Relaxed surfaces of Pt4Co5Mn (C2)

Miller indices refer to the conventional cell with roughly a = 9.1 Å, b = 5.3 Å, c = 10.9 Å, beta = 98.0°. A slab's termination, or an adsorbate's site, needn't be the most stable one. Unless it was free, the lattice is the bulk crystal's, which may come from another functional.

A (001) slab (10 Co, 2 Mn and 8 Pt atoms, net moment 31.3 μB), relaxed in r2SCAN:
20
Lattice="5.247 0 0 2.4556 4.6369 0 0 0 23.228" pbc="T T F"
Pt 2.158 1.285 7.27
Pt 6.031 3.636 7.292
Co 3.441 3.564 7.408
Co 4.729 1.361 7.5
Co 3.456 0.522 9.413
Mn 2.019 2.797 9.419
Pt 0.803 0.443 9.476
Co 4.619 2.774 9.453
Pt 2.193 1.308 11.614
Co 4.792 1.318 11.553
Pt 6.021 3.664 11.614
Co 3.422 3.652 11.674
Pt 3.608 2.131 13.752
Mn 6.205 2.158 13.809
Co 4.752 4.46 13.815
Co 7.464 4.487 13.775
Co 3.415 3.728 15.728
Co 4.861 1.26 15.82
Pt 6.041 3.643 15.936
Pt 2.229 1.328 15.958

A (111) slab (30 Co, 6 Mn and 24 Pt atoms, net moment 93.6 μB), relaxed in r2SCAN with the first 20 atoms held:
60
Lattice="5.247 0 0 1.1274 12.2261 0 0 0 25.2291" pbc="T T F"
Co 4.99 11.592 11.254
Mn 2.373 11.668 11.274
Co 5.096 1.491 11.521
Pt 0.728 3.999 11.525
Pt 2.521 1.813 11.605
Co 3.38 4.395 11.633
Pt 2.187 9.018 11.567
Co 4.836 9.079 11.588
Co 2.055 6.374 11.876
Co 4.624 6.44 11.888
Pt 3.562 10.518 13.318
Co 6.175 10.597 13.306
Co 3.812 0.417 13.418
Pt 4.535 2.929 13.581
Co 3.411 7.905 13.57
Pt 0.81 7.963 13.597
Pt 1.146 0.727 13.698
Co 1.913 3.182 13.8
Mn 0.618 5.308 13.898
Pt 3.237 5.356 13.975
Mn 4.059 1.57 7.131
Co 1.496 1.537 7.277
Co 2.573 3.756 7.34
Pt 4.887 11.136 7.418
Pt 5.264 3.917 7.464
Pt 3.611 6.228 7.509
Co 2.292 11.163 7.54
Co 0.952 6.392 7.587
Co 4.829 8.526 7.812
Co 2.232 8.56 7.77
Pt 5.179 0.396 9.191
Co 2.573 0.506 9.194
Co 1.274 2.549 9.365
Co 0.935 10.011 9.392
Pt 2.106 5.047 9.487
Pt 3.588 10.092 9.488
Pt 3.891 2.834 9.568
Co 4.723 5.29 9.663
Mn 3.417 7.444 9.813
Pt 0.789 7.479 9.85
Co 2.193 9.477 15.374
Mn 4.823 9.521 15.392
Pt 6.053 11.872 15.64
Pt 3.233 1.879 15.65
Co 2.018 6.937 15.7
Pt 4.626 6.903 15.706
Co 3.385 11.625 15.652
Co 0.638 2.19 15.807
Co 4.565 4.233 16.002
Co 1.859 4.276 15.979
Co 3.351 8.498 17.3
Pt 0.804 8.427 17.453
Co 2.066 10.648 17.497
Co 0.621 5.752 17.576
Pt 3.176 5.762 17.653
Pt 4.635 10.774 17.709
Pt 1.935 0.818 17.801
Co 4.63 0.914 17.839
Mn 3.218 3.172 18.032
Pt 0.589 3.225 18.085

A (20-1) slab (30 Co, 6 Mn and 24 Pt atoms, net moment 93.9 μB), relaxed in r2SCAN with the first 20 atoms held:
60
Lattice="5.4123 0 0 -2.7061 11.1446 0 0 0 26.5701" pbc="T T F"
Co 4.08 1.479 11.516
Co 1.374 1.611 11.521
Co -1.439 8.634 12.399
Co 1.444 8.705 12.358
Co 1.357 4.054 12.561
Mn 4.07 4.079 12.609
Co 2.699 10.744 12.594
Pt -0.031 10.751 12.617
Pt 0.002 6.43 12.755
Pt 2.685 6.441 12.792
Pt 0.035 2.06 13.706
Pt 2.705 2.06 13.706
Pt -0.021 8.823 14.621
Pt 2.708 8.833 14.657
Mn 4.07 0.04 14.803
Co -0.007 4.52 14.819
Pt 2.675 4.513 14.796
Co 1.357 0.066 14.851
Co 1.267 6.629 15.014
Co -1.262 6.559 15.054
Co 1.497 0.183 7.339
Co 3.906 0.334 7.303
Co 1.273 7.507 8.047
Mn 1.355 3.132 8.113
Co -1.309 7.529 8.081
Pt 2.66 9.599 8.174
Co 3.991 3.092 8.27
Co 0.011 9.587 8.294
Pt 2.707 5.369 8.425
Pt -0.028 5.373 8.474
Pt -0.024 1.077 9.194
Pt 2.702 1.125 9.33
Pt 2.68 7.822 10.282
Pt 0.011 7.857 10.329
Pt -0.014 3.452 10.44
Co 2.693 3.501 10.442
Mn -1.385 10.202 10.398
Co 1.362 10.207 10.453
Co 3.998 5.622 10.635
Co 1.421 5.544 10.671
Co 1.35 2.581 15.925
Co 4.088 2.708 15.966
Co -1.287 9.731 16.744
Co 1.304 9.666 16.788
Pt 0.007 0.693 16.95
Co 2.68 0.651 16.922
Mn 1.321 5.075 16.995
Co 4.032 5.056 16.98
Pt 2.7 7.432 17.054
Pt -0.024 7.474 17.098
Pt 2.691 3.089 18.168
Pt -0.044 3.086 18.251
Pt 2.695 9.897 18.947
Co 3.955 0.998 18.984
Co 2.784 5.608 19.047
Pt 0.007 9.9 19.001
Pt 0.006 5.609 19.151
Mn 1.35 1.041 19.276
Co -1.386 7.739 19.296
Co 1.444 7.665 19.285
